Relaxed structures: I4/mmm Mn2Au(001) on Fm-3m TiN(100)

4 cells of Mn2Au(001) on 5 of TiN(100), with [100] along [01-3]; the film is strained by +1.2% and +1.2% in the plane and −1.3% along its normal. The learned potential PET-MAD placed the film on the substrate, for up to three pairs of terminations. DFT then relaxed up to 6 Å on each side of the interface, with the rest of the substrate held and the rest of the film rigid, and the same atoms of each slab alone.

The interface (12 Au, 24 Mn, 30 N and 30 Ti atoms), relaxed in r2SCAN+rVV10:
96
Lattice="2.9929 5.9858 0 -5.9858 2.9929 0 0 0 38.4" pbc="T T F"
N -5.984 2.993 7.339
N -2.991 2.993 7.339
N 0.001 2.993 7.339
N -2.991 5.985 7.339
N 0.001 5.985 7.339
Ti -1.496 1.494 7.521
Ti -4.489 4.487 7.521
Ti -1.496 4.487 7.521
Ti 1.497 4.487 7.521
Ti -1.496 7.48 7.521
N -1.497 1.495 9.502
Ti -2.995 2.991 9.522
Ti -0.002 2.991 9.522
N -4.49 4.488 9.502
N -1.497 4.488 9.502
N 1.496 4.488 9.502
Ti -2.995 5.984 9.522
Ti -0.002 5.984 9.522
Ti 2.991 5.984 9.522
N -1.497 7.481 9.502
Ti -1.499 1.496 11.602
N -2.993 2.992 11.632
N 0 2.992 11.632
Ti -4.492 4.489 11.602
Ti -1.499 4.489 11.602
Ti 1.494 4.489 11.602
N -2.993 5.984 11.632
N 0 5.985 11.632
N 2.992 5.984 11.632
Ti -1.499 7.482 11.602
N -1.495 1.496 13.725
Ti -2.989 2.99 13.73
Ti 0 2.998 13.73
N -4.491 4.485 13.725
N -1.498 4.489 13.691
N 1.494 4.492 13.725
Ti -2.997 5.979 13.73
Ti -0.008 5.987 13.73
Ti 2.991 5.985 13.729
N -1.502 7.481 13.725
N -2.992 2.985 15.844
N 0.005 2.995 15.844
Ti -1.498 4.488 15.787
N -3.002 5.982 15.844
N -0.005 5.992 15.844
N 2.991 5.985 15.83
Ti -1.485 1.493 15.858
Ti -4.494 4.475 15.858
Ti 1.497 4.502 15.857
Ti -1.512 7.484 15.858
N -1.498 4.488 17.847
Ti -2.912 2.982 17.893
Ti 0.009 3.074 17.892
Ti -3.005 5.902 17.892
Ti -0.086 5.994 17.892
Ti 2.991 5.985 17.884
N -1.469 1.525 17.962
N -4.461 4.458 17.963
N 1.464 4.518 17.962
N -1.528 7.451 17.963
Mn -1.091 1.676 19.859
Mn -4.308 4.081 19.86
Mn 1.311 4.897 19.859
Mn -1.907 7.297 19.86
Mn -1.499 4.487 20.745
Mn -2.997 1.501 21.246
Mn 1.497 2.994 21.245
Mn 2.991 5.984 21.372
Au -0.774 2.306 22.562
Au -3.682 3.768 22.564
Au 0.683 5.213 22.561
Au -2.22 6.67 22.563
Mn -2.994 1.497 23.981
Mn 1.495 2.994 23.981
Mn -1.499 4.488 23.991
Mn 2.99 5.985 23.972
Mn -0.75 2.244 25.343
Mn -3.743 3.741 25.343
Mn 0.746 5.237 25.343
Mn -2.246 6.734 25.343
Au 1.495 2.993 26.75
Au -1.498 4.489 26.75
Au 2.991 5.986 26.75
Au -0.002 7.482 26.75
Mn -0.75 2.244 28.157
Mn -3.743 3.741 28.157
Mn 0.746 5.237 28.157
Mn -2.246 6.734 28.157
Mn 1.495 2.993 29.514
Mn -1.498 4.489 29.514
Mn 2.991 5.986 29.514
Mn -0.002 7.482 29.514
Au -0.75 2.244 30.921
Au -3.743 3.741 30.921
Au 0.746 5.237 30.921
Au -2.246 6.734 30.921

The strained slab of I4/mmm Mn2Au(001) alone (12 Au and 24 Mn atoms), relaxed in r2SCAN+rVV10:
36
Lattice="2.9929 5.9858 0 -5.9858 2.9929 0 0 0 25.6" pbc="T T F"
Mn -0.748 2.259 7.232
Mn -3.74 3.756 7.232
Mn 0.749 5.252 7.232
Mn -2.244 6.749 7.232
Mn 0.001 0.015 8.558
Mn -2.992 1.511 8.558
Mn 1.497 3.007 8.558
Mn -1.496 4.504 8.558
Au -0.747 2.259 10.008
Au -3.74 3.756 10.008
Au 0.749 5.252 10.008
Au -2.244 6.748 10.008
Mn 0.001 0.015 11.403
Mn -2.992 1.511 11.403
Mn 1.497 3.007 11.403
Mn -1.496 4.504 11.403
Mn -0.747 2.259 12.775
Mn -3.74 3.756 12.775
Mn 0.749 5.252 12.775
Mn -2.244 6.749 12.775
Au 0.001 0.015 14.182
Au -2.992 1.511 14.182
Au 1.497 3.007 14.182
Au -1.496 4.504 14.182
Mn -0.747 2.259 15.589
Mn -3.74 3.756 15.589
Mn 0.749 5.252 15.589
Mn -2.244 6.749 15.589
Mn 0.001 0.015 16.945
Mn -2.992 1.511 16.945
Mn 1.497 3.007 16.945
Mn -1.496 4.504 16.945
Au -0.747 2.259 18.352
Au -3.74 3.756 18.352
Au 0.749 5.252 18.352
Au -2.244 6.749 18.352

The interface (12 Au, 24 Mn, 30 N and 30 Ti atoms), relaxed in r2SCAN+rVV10:
96
Lattice="2.9929 5.9858 0 -5.9858 2.9929 0 0 0 38.4" pbc="T T F"
N -5.984 2.993 7.065
N -2.991 2.993 7.065
N 0.001 2.993 7.065
N -2.991 5.985 7.065
N 0.001 5.985 7.065
Ti -1.496 1.494 7.247
Ti -4.489 4.487 7.247
Ti -1.496 4.487 7.247
Ti 1.497 4.487 7.247
Ti -1.496 7.48 7.247
N -1.497 1.495 9.228
Ti -2.995 2.991 9.248
Ti -0.002 2.991 9.248
N -4.49 4.488 9.228
N -1.497 4.488 9.228
N 1.496 4.488 9.228
Ti -2.995 5.984 9.248
Ti -0.002 5.984 9.248
Ti 2.991 5.984 9.248
N -1.497 7.481 9.228
Ti -1.499 1.496 11.328
Ti -4.492 4.489 11.328
Ti -1.499 4.489 11.328
Ti 1.494 4.489 11.328
Ti -1.499 7.482 11.328
N -2.993 2.992 11.358
N 0 2.992 11.358
N -2.993 5.984 11.358
N 0 5.985 11.358
N 2.992 5.984 11.358
N -1.499 1.495 13.439
N -4.491 4.489 13.434
N -1.497 4.49 13.439
N 1.494 4.49 13.439
N -1.497 7.481 13.439
Ti -2.994 2.994 13.47
Ti -0.002 2.991 13.47
Ti -2.996 5.986 13.47
Ti -0.001 5.985 13.481
Ti 2.993 5.985 13.47
Ti -1.499 1.492 15.563
N -2.992 2.993 15.599
N -0.003 2.992 15.599
Ti -4.491 4.489 15.551
Ti -1.496 4.493 15.562
Ti 1.491 4.491 15.563
N -2.995 5.988 15.599
N -0.001 5.986 15.626
N 2.992 5.984 15.6
Ti -1.494 7.481 15.563
Ti -5.948 2.976 17.648
Ti -2.976 3.032 17.648
Ti -0.018 2.954 17.648
N -4.49 4.49 17.627
Ti -3.033 6.003 17.648
N -1.493 1.506 17.669
N -1.502 4.48 17.668
N 1.505 4.485 17.668
Ti -0.002 5.986 17.668
N -1.507 7.487 17.668
Au -0.766 0.755 20.238
Au -3.741 2.237 20.239
Au 0.745 3.766 20.238
Au -2.231 5.247 20.24
Mn -1.498 3.001 21.536
Mn -4.492 4.498 21.494
Mn -2.995 7.491 21.536
Mn -0.002 5.994 21.565
Mn -0.747 0.754 22.968
Mn -3.74 2.256 22.969
Mn 0.744 3.747 22.968
Mn -2.249 5.249 22.969
Au -4.491 4.498 24.35
Au -1.498 3.001 24.355
Au -0.002 5.994 24.359
Au -2.995 7.491 24.355
Mn -0.75 0.757 25.771
Mn -3.743 2.253 25.771
Mn 0.747 3.75 25.771
Mn -2.246 5.246 25.771
Mn -1.498 3.001 27.127
Mn -4.491 4.498 27.127
Mn -0.002 5.994 27.127
Mn -2.995 7.491 27.127
Au -0.75 0.757 28.534
Au -3.743 2.253 28.534
Au 0.747 3.75 28.534
Au -2.246 5.246 28.534
Mn -1.498 3.001 29.941
Mn -4.491 4.498 29.941
Mn -0.002 5.994 29.941
Mn -2.995 7.491 29.941
Mn -0.75 0.757 31.297
Mn -3.743 2.253 31.297
Mn 0.747 3.75 31.297
Mn -2.246 5.246 31.297

The strained slab of I4/mmm Mn2Au(001) alone (12 Au and 24 Mn atoms), relaxed in r2SCAN+rVV10:
36
Lattice="2.9929 5.9858 0 -5.9858 2.9929 0 0 0 25.6" pbc="T T F"
Au -0.751 0.757 7.313
Au -3.744 2.253 7.313
Au 0.746 3.75 7.313
Au -2.247 5.246 7.313
Mn -1.499 3.002 8.6
Mn -4.492 4.498 8.6
Mn -0.002 5.994 8.6
Mn -2.995 7.491 8.6
Mn -0.751 0.757 10.03
Mn -3.744 2.253 10.03
Mn 0.746 3.75 10.03
Mn -2.247 5.246 10.03
Au -1.499 3.002 11.407
Au -4.492 4.498 11.407
Au -0.002 5.995 11.407
Au -2.995 7.491 11.407
Mn -0.75 0.757 12.825
Mn -3.743 2.254 12.825
Mn 0.746 3.75 12.825
Mn -2.247 5.247 12.825
Mn -1.499 3.002 14.182
Mn -4.491 4.498 14.182
Mn -0.002 5.995 14.182
Mn -2.995 7.491 14.182
Au -0.75 0.757 15.589
Au -3.743 2.254 15.589
Au 0.746 3.75 15.589
Au -2.247 5.247 15.589
Mn -1.499 3.002 16.996
Mn -4.491 4.498 16.996
Mn -0.002 5.995 16.996
Mn -2.995 7.491 16.996
Mn -0.75 0.757 18.352
Mn -3.743 2.254 18.352
Mn 0.746 3.75 18.352
Mn -2.247 5.247 18.352
